Relaxed point defects in La4NaPd15 (R3m)

Each is one defect in a periodic cell, named by the atoms that it adds and removes. Nearby atoms may have rearranged, and its site needn't be the most stable one. Unless it was free, the lattice is the bulk crystal's, which may come from another functional.

One interstitial H atom (HLa36Na9Pd135), relaxed in r2SCAN with the lattice free:
181
Lattice="8.0838 4.6674 -0.0002 -8.0838 4.6674 -0.0002 0 -3.1139 45.1055" pbc="T T T"
Pd -2.693 1.562 0.005
Pd 2.694 1.559 0.005
Pd -5.388 3.116 0.038
Pd 0.001 3.116 0.038
Pd 5.391 3.115 0.039
Pd 0.003 6.227 0.004
La 0.001 0.004 0.374
La -2.693 4.672 0.373
La 2.696 4.671 0.374
Pd -4.046 2.341 2.309
Pd -1.341 2.341 2.309
Pd 1.343 2.341 2.309
Pd 4.048 2.341 2.309
Pd -5.388 4.666 2.309
Pd 0.001 4.666 2.309
Pd 5.391 4.667 2.309
Pd -1.35 7.008 2.309
Pd 1.354 7.008 2.309
Na 0.003 0.006 3.856
Na -2.693 4.67 3.855
Na 2.694 4.673 3.855
Pd -2.693 1.563 4.506
Pd 2.694 1.559 4.506
Pd 0.004 6.227 4.506
La -5.388 3.116 5.135
La 0.001 3.116 5.135
La 5.391 3.116 5.12
Pd -1.34 0.779 6.731
Pd 1.344 0.78 6.74
Pd -2.693 3.122 6.739
Pd 2.696 3.123 6.731
Pd -4.035 5.447 6.731
Pd -1.352 5.447 6.731
Pd 1.353 5.448 6.74
Pd 4.037 5.447 6.731
Pd 0.001 7.791 6.731
Pd -0.005 0.002 8.974
Pd -2.693 1.55 9.005
Pd 2.706 1.567 9.005
Pd -2.693 4.68 8.973
Pd 2.702 4.669 8.973
Pd -0.009 6.235 9.005
La 5.391 3.117 9.132
La -5.388 3.117 9.182
La 0.001 3.117 9.182
Pd -1.346 0.789 11.268
Pd 1.355 0.788 11.252
Pd -2.693 3.11 11.252
Pd 2.691 3.115 11.268
Pd -4.045 5.449 11.268
Pd -1.341 5.449 11.268
Pd 1.342 5.455 11.252
Pd 4.044 5.457 11.268
Pd 0.006 7.782 11.268
Na 5.391 3.118 12.603
Na -5.388 3.117 12.733
Na 0.001 3.117 12.733
Pd 0.028 0.021 13.477
Pd -2.693 4.642 13.477
Pd 2.669 4.689 13.477
La -2.693 1.569 13.986
La 2.69 1.558 13.986
La 0.007 6.226 13.986
H 5.391 3.117 14.897
Pd 0.016 1.575 15.724
Pd -6.716 3.901 15.723
Pd -4.045 3.876 15.723
Pd -1.341 3.876 15.723
Pd 1.329 3.901 15.723
Pd 4.016 3.911 15.723
Pd 6.765 3.911 15.723
Pd -2.693 6.198 15.723
Pd 2.681 6.243 15.724
La -2.693 1.561 17.838
La 2.696 1.562 17.838
La 0.001 6.229 17.838
Pd 0.016 0.014 18.016
Pd -5.388 3.118 18.004
Pd 0.001 3.118 18.004
Pd 5.391 3.118 18.001
Pd -2.693 4.655 18.016
Pd 2.681 4.681 18.016
Pd 0.001 1.552 20.291
Pd -6.744 3.899 20.292
Pd -4.033 3.901 20.292
Pd -1.354 3.901 20.292
Pd 1.357 3.899 20.292
Pd 4.034 3.9 20.277
Pd 6.747 3.9 20.277
Pd -2.693 6.219 20.275
Pd 2.697 6.219 20.29
La -2.693 1.555 21.718
La 2.7 1.563 21.718
La -0.003 6.23 21.717
Pd -5.388 3.115 22.541
Pd 0.001 3.115 22.541
Pd 5.391 3.115 22.532
La 0.004 0.005 23.414
La -2.693 4.668 23.414
La 2.693 4.673 23.413
Pd -2.693 0.012 24.787
Pd 2.696 0.012 24.793
Pd -6.743 2.332 24.792
Pd -4.033 2.332 24.792
Pd -1.354 2.332 24.792
Pd 1.356 2.332 24.792
Pd 4.036 2.332 24.786
Pd 6.745 2.332 24.786
Pd 0.001 4.679 24.793
Pd -2.693 1.556 27.038
Pd 2.699 1.561 27.038
Pd -0.002 6.229 27.038
Pd -5.388 3.114 27.075
Pd 0.001 3.114 27.075
Pd 5.391 3.114 27.072
La 0.002 0.003 27.392
La -2.693 4.669 27.392
La 2.695 4.671 27.392
Pd -2.693 -0.001 29.345
Pd 2.696 -0.001 29.345
Pd -6.732 2.339 29.346
Pd -4.044 2.338 29.346
Pd -1.343 2.338 29.346
Pd 1.345 2.339 29.346
Pd 4.047 2.339 29.346
Pd 6.734 2.339 29.346
Pd 0.001 4.666 29.345
Na 0.001 0.003 30.872
Na -2.693 4.67 30.872
Na 2.696 4.67 30.872
Pd -2.693 1.558 31.56
Pd 2.696 1.558 31.56
Pd 0.001 6.226 31.56
La -5.388 3.114 32.086
La 0.001 3.114 32.086
La 5.391 3.114 32.087
Pd 0.001 -1.546 33.797
Pd -4.047 0.777 33.796
Pd -1.339 0.777 33.796
Pd 1.342 0.777 33.796
Pd 4.05 0.777 33.796
Pd -2.693 3.122 33.796
Pd 2.696 3.122 33.796
Pd -1.353 5.444 33.796
Pd 1.355 5.444 33.796
La -5.388 3.114 35.925
La 0.001 3.114 35.925
La 5.391 3.114 35.925
Pd 0.001 0.003 36.075
Pd -2.693 1.558 36.09
Pd 2.696 1.558 36.09
Pd -2.693 4.67 36.075
Pd 2.696 4.67 36.074
Pd 0.001 6.225 36.09
Pd 0.001 -1.563 38.36
Pd -4.032 0.785 38.361
Pd -1.355 0.785 38.361
Pd 1.357 0.785 38.361
Pd 4.035 0.785 38.362
Pd -2.693 3.104 38.361
Pd 2.696 3.104 38.36
Pd -1.338 5.453 38.362
Pd 1.34 5.453 38.361
La -5.388 3.113 39.796
La 0.002 3.113 39.796
La 5.391 3.114 39.796
Pd 0.001 0.002 40.611
Pd -2.693 4.669 40.612
Pd 2.696 4.669 40.611
La -2.693 1.558 41.492
La 2.696 1.557 41.493
La 0.001 6.225 41.492
Pd -1.354 -0.781 42.863
Pd 1.356 -0.781 42.863
Pd -5.388 1.566 42.863
Pd 0.001 1.566 42.863
Pd 5.391 1.566 42.865
Pd -4.048 3.886 42.864
Pd -1.338 3.886 42.864
Pd 1.341 3.886 42.862
Pd 4.051 3.886 42.862
